Relaxed structures: LiO2

Films of LiO2 were cut with (001) or (110) faces. Each has the bulk's composition, and bare surfaces. The in-plane lattice was held at the bulk's, and all atoms relaxed.

LiO2 (Pa-3), relaxed in BEEF-vdW (VASP):
{"group": "Pa-3", "cell": {"a": 4.895}, "sites": [["Li", "4a", 0, 0, 0], ["O", "8c", 0.0798, 0.5798, 0.9202]]}

The (001) surface of LiO2 (Pa-3), 9.6 Å film, relaxed in r2SCAN (our DFT code) (doubtful):
24
Lattice="4.7787 0 0 0 4.7787 0 0 0 20.9419" pbc="T T F"
O 4.341 2.358 7.036
O 2.827 4.747 7.036
O 1.93 0.91 7.229
O 0.459 3.299 7.229
Li 4.713 0.447 7.314
Li 2.455 2.836 7.314
O 1.879 1.448 9.094
O 0.51 3.837 9.094
O 4.35 0.024 9.369
O 2.818 2.413 9.369
Li 4.757 1.982 9.559
Li 2.411 4.371 9.559
Li 2.368 1.982 11.383
Li 0.021 4.371 11.383
O 1.961 0.024 11.573
O 0.429 2.413 11.573
O 4.269 1.448 11.848
O 2.9 3.837 11.848
Li 2.324 0.447 13.628
Li 0.065 2.836 13.628
O 4.319 0.91 13.713
O 2.849 3.299 13.713
O 1.951 2.358 13.906
O 0.438 4.747 13.906

The (001) surface of LiO2 (Pa-3), 9.6 Å film, relaxed in PBEsol (our DFT code):
24
Lattice="4.783 0 0 0 4.783 0 0 0 20.9419" pbc="T T F"
O 1.945 0.725 7.009
O 4.326 2.182 7.014
O 0.447 3.117 7.009
O 2.849 4.573 7.014
Li 4.782 0.251 7.33
Li 2.392 2.642 7.33
O 1.899 1.643 9.207
O 0.493 4.034 9.207
O 4.32 0.218 9.317
O 2.854 2.61 9.317
Li 4.777 2.155 9.562
Li 2.397 4.547 9.562
Li 2.386 2.155 11.38
Li 0.006 4.547 11.38
O 1.929 0.218 11.625
O 0.463 2.61 11.625
O 4.29 1.643 11.735
O 2.884 4.034 11.735
Li 2.391 0.251 13.612
Li 0.001 2.642 13.612
O 4.336 0.725 13.933
O 1.934 2.182 13.928
O 2.838 3.117 13.933
O 0.457 4.573 13.928

The (001) surface of LiO2 (Pa-3), 9.6 Å film, relaxed in BEEF-vdW (VASP):
24
Lattice="4.8954 0 0 0 4.8954 0 0 0 20.9419" pbc="T T F"
O 1.985 0.628 6.818
O 0.463 3.076 6.818
O 4.44 2.128 6.86
O 2.903 4.576 6.86
Li 4.894 0.136 7.235
Li 2.449 2.583 7.235
O 1.954 1.796 9.221
O 0.494 4.244 9.221
O 4.415 0.342 9.253
O 2.928 2.79 9.253
Li 4.892 2.312 9.554
Li 2.451 4.76 9.554
Li 2.444 2.312 11.388
Li 0.003 4.76 11.388
O 1.967 0.342 11.689
O 4.401 1.796 11.721
O 0.48 2.79 11.689
O 2.942 4.244 11.721
Li 2.446 0.136 13.707
Li 0.002 2.583 13.707
O 4.433 0.628 14.124
O 1.992 2.128 14.082
O 2.91 3.076 14.124
O 0.456 4.576 14.082
